Relaxed structures: Nb(110) on HfC(001) (rock salt structure)

The metal film is strained to fit the substrate, and the learned potential PET-MAD placed it. DFT then relaxed the substrate's upper half and the film's two nearest planes, with the rest of the film rigid.

The substrate's slab alone (20 C and 20 Hf atoms), relaxed in r2SCAN+rVV10:
40
Lattice="3.2741 3.2741 0 -9.8222 6.5481 0 0 0 27.5323" pbc="T T F"
C -1.637 1.637 5.5
C 1.637 1.636 5.5
C -4.911 4.911 5.5
C -1.637 4.911 5.5
C -4.911 8.185 5.5
Hf 0 0 5.581
Hf -3.274 3.274 5.581
Hf 0 3.274 5.581
Hf -6.548 6.548 5.581
Hf -3.274 6.548 5.581
C 0 0 7.819
Hf -1.637 1.637 7.819
Hf 1.637 1.637 7.819
C -3.274 3.274 7.819
C 0 3.274 7.819
Hf -4.911 4.911 7.819
Hf -1.637 4.911 7.819
C -6.548 6.548 7.819
C -3.274 6.548 7.819
Hf -4.911 8.185 7.819
Hf 0 0 10.102
C -1.637 1.637 10.131
C 1.637 1.637 10.131
Hf -3.274 3.274 10.102
Hf 0 3.274 10.102
C -4.911 4.911 10.131
C -1.637 4.911 10.131
Hf -6.548 6.548 10.102
Hf -3.274 6.548 10.102
C -4.911 8.185 10.131
C 0 0 12.433
Hf -1.637 1.637 12.354
Hf 1.637 1.637 12.354
C -3.274 3.274 12.433
C 0 3.274 12.433
Hf -4.911 4.911 12.354
Hf -1.637 4.911 12.354
C -6.548 6.548 12.433
C -3.274 6.548 12.433
Hf -4.911 8.185 12.354

The strained film alone (28 Nb atoms), relaxed in r2SCAN+rVV10:
28
Lattice="3.2741 3.2741 0 -9.8222 6.5481 0 0 0 27.5323" pbc="T T F"
Nb -0.864 0.822 14.84
Nb -3.203 3.16 14.84
Nb -0.397 3.628 14.84
Nb -5.542 5.499 14.84
Nb -2.735 5.967 14.84
Nb -7.88 7.838 14.84
Nb -5.074 8.305 14.84
Nb -2.034 1.992 17.071
Nb 0.772 2.46 17.071
Nb -4.373 4.331 17.071
Nb -1.566 4.799 17.071
Nb -6.711 6.67 17.071
Nb -3.905 7.137 17.071
Nb -6.244 9.476 17.071
Nb -0.864 0.825 19.41
Nb -3.203 3.164 19.41
Nb -0.397 3.631 19.41
Nb -5.542 5.502 19.41
Nb -2.735 5.97 19.41
Nb -7.88 7.841 19.41
Nb -5.074 8.309 19.41
Nb -2.034 1.994 21.741
Nb 0.773 2.462 21.741
Nb -4.372 4.333 21.741
Nb -1.566 4.801 21.741
Nb -6.711 6.672 21.741
Nb -3.905 7.139 21.741
Nb -6.243 9.478 21.741
